Relaxed crystal structures

Er7Ir2Po2 (Imm2), relaxed in r2SCAN:
{"group": "Imm2", "cell": {"a": 3.931, "b": 15.782, "c": 9.515}, "sites": [["Er", "2a", 0, 0, 0], ["Er", "4d", 0, 0.1366, 0.418], ["Er", "4d", 0, 0.3129, 0.6286], ["Er", "4d", 0, 0.3522, 0.2757], ["Ir", "4d", 0, 0.2378, 0.9282], ["Po", "2a", 0, 0, 0.6613], ["Po", "2b", 0, 0.5, 0.7662]]}

CaEr6Ir2Po2 (Imm2), relaxed in r2SCAN:
{"group": "Imm2", "cell": {"a": 3.964, "b": 16.062, "c": 9.456}, "sites": [["Ca", "2a", 0, 0, 0], ["Er", "4d", 0, 0.1362, 0.4159], ["Er", "4d", 0, 0.3113, 0.6259], ["Er", "4d", 0, 0.3459, 0.2642], ["Ir", "4d", 0, 0.242, 0.9266], ["Po", "2a", 0, 0, 0.6623], ["Po", "2b", 0, 0.5, 0.7673]]}

Er7Au2Po2 (Imm2), relaxed in r2SCAN:
{"group": "Imm2", "cell": {"a": 4.058, "b": 15.55, "c": 9.739}, "sites": [["Er", "2a", 0, 0, 0], ["Er", "4d", 0, 0.1343, 0.4128], ["Er", "4d", 0, 0.3158, 0.6196], ["Er", "4d", 0, 0.3569, 0.2667], ["Au", "4d", 0, 0.2353, 0.9257], ["Po", "2a", 0, 0, 0.6571], ["Po", "2b", 0, 0.5, 0.7659]]}

Er7Os2Po2 (Imm2), relaxed in r2SCAN:
{"group": "Imm2", "cell": {"a": 3.991, "b": 15.995, "c": 9.213}, "sites": [["Er", "2a", 0, 0, 0], ["Er", "4d", 0, 0.1396, 0.4153], ["Er", "4d", 0, 0.3136, 0.6284], ["Er", "4d", 0, 0.3454, 0.262], ["Os", "4d", 0, 0.238, 0.9332], ["Po", "2a", 0, 0, 0.6628], ["Po", "2b", 0, 0.5, 0.7657]]}

Er7Ru2Po2 (Imm2), relaxed in r2SCAN:
{"group": "Imm2", "cell": {"a": 3.95, "b": 16.035, "c": 9.266}, "sites": [["Er", "2a", 0, 0, 0], ["Er", "4d", 0, 0.1397, 0.415], ["Er", "4d", 0, 0.3152, 0.6246], ["Er", "4d", 0, 0.3453, 0.2604], ["Ru", "4d", 0, 0.2384, 0.9325], ["Po", "2a", 0, 0, 0.6621], ["Po", "2b", 0, 0.5, 0.7668]]}

Er6AcIr2Po2 (Imm2), relaxed in r2SCAN:
{"group": "Imm2", "cell": {"a": 3.973, "b": 16.182, "c": 9.628}, "sites": [["Ac", "2a", 0, 0, 0], ["Er", "4d", 0, 0.1386, 0.4186], ["Er", "4d", 0, 0.3138, 0.6255], ["Er", "4d", 0, 0.3421, 0.2649], ["Ir", "4d", 0, 0.2416, 0.9277], ["Po", "2a", 0, 0, 0.6569], ["Po", "2b", 0, 0.5, 0.7858]]}

CaEr6Pt2Po2 (Imm2), relaxed in r2SCAN:
{"group": "Imm2", "cell": {"a": 3.964, "b": 15.749, "c": 9.812}, "sites": [["Ca", "2a", 0, 0, 0], ["Er", "4d", 0, 0.1352, 0.4201], ["Er", "4d", 0, 0.3106, 0.6281], ["Er", "4d", 0, 0.351, 0.2728], ["Pt", "4d", 0, 0.2376, 0.9302], ["Po", "2a", 0, 0, 0.6599], ["Po", "2b", 0, 0.5, 0.769]]}

Er7Si2Po2 (Imm2), relaxed in r2SCAN:
{"group": "Imm2", "cell": {"a": 4.127, "b": 15.259, "c": 9.441}, "sites": [["Er", "2a", 0, 0, 0], ["Er", "4d", 0, 0.1337, 0.4089], ["Er", "4d", 0, 0.3177, 0.6143], ["Er", "4d", 0, 0.3462, 0.2529], ["Si", "4d", 0, 0.2391, 0.9206], ["Po", "2a", 0, 0, 0.6617], ["Po", "2b", 0, 0.5, 0.769]]}

Er4Y3Ir2Po2 (Imm2), relaxed in r2SCAN:
{"group": "Imm2", "cell": {"a": 3.966, "b": 15.949, "c": 9.456}, "sites": [["Y", "2a", 0, 0, 0], ["Er", "4d", 0, 0.1363, 0.4145], ["Er", "4d", 0, 0.3141, 0.6242], ["Y", "4d", 0, 0.3498, 0.2664], ["Ir", "4d", 0, 0.2416, 0.9317], ["Po", "2a", 0, 0, 0.6596], ["Po", "2b", 0, 0.5, 0.7667]]}

Er4Y3Ir2Po2F2 (Imm2), relaxed in r2SCAN:
{"group": "Imm2", "cell": {"a": 3.991, "b": 16.582, "c": 9.278}, "sites": [["Y", "2a", 0, 0, 0], ["Er", "4d", 0, 0.1359, 0.4037], ["Er", "4d", 0, 0.3165, 0.6089], ["Y", "4d", 0, 0.3396, 0.2446], ["Ir", "4d", 0, 0.2533, 0.9306], ["Po", "2a", 0, 0, 0.6586], ["Po", "2b", 0, 0.5, 0.7736], ["F", "4d", 0, 0.4251, 0.4474]]}

BaEr6Ir2Po2 (Imm2), relaxed in r2SCAN:
{"group": "Imm2", "cell": {"a": 4, "b": 16.321, "c": 9.608}, "sites": [["Ba", "2a", 0, 0, 0], ["Er", "4d", 0, 0.1375, 0.4177], ["Er", "4d", 0, 0.3128, 0.6225], ["Er", "4d", 0, 0.3369, 0.2547], ["Ir", "4d", 0, 0.2458, 0.9342], ["Po", "2a", 0, 0, 0.6568], ["Po", "2b", 0, 0.5, 0.7853]]}

CaEr6Rh2Po2 (Imm2), relaxed in r2SCAN:
{"group": "Imm2", "cell": {"a": 3.945, "b": 16.054, "c": 9.514}, "sites": [["Ca", "2a", 0, 0, 0], ["Er", "4d", 0, 0.1366, 0.4177], ["Er", "4d", 0, 0.3138, 0.6249], ["Er", "4d", 0, 0.3442, 0.2614], ["Rh", "4d", 0, 0.2426, 0.9355], ["Po", "2a", 0, 0, 0.6635], ["Po", "2b", 0, 0.5, 0.7701]]}

Ca3Er4Rh2Po2 (Imm2), relaxed in r2SCAN:
{"group": "Imm2", "cell": {"a": 4.042, "b": 16.347, "c": 9.41}, "sites": [["Ca", "2a", 0, 0, 0], ["Er", "4d", 0, 0.1356, 0.4118], ["Er", "4d", 0, 0.3107, 0.6207], ["Ca", "4d", 0, 0.3502, 0.2477], ["Rh", "4d", 0, 0.2511, 0.9441], ["Po", "2a", 0, 0, 0.657], ["Po", "2b", 0, 0.5, 0.7634]]}
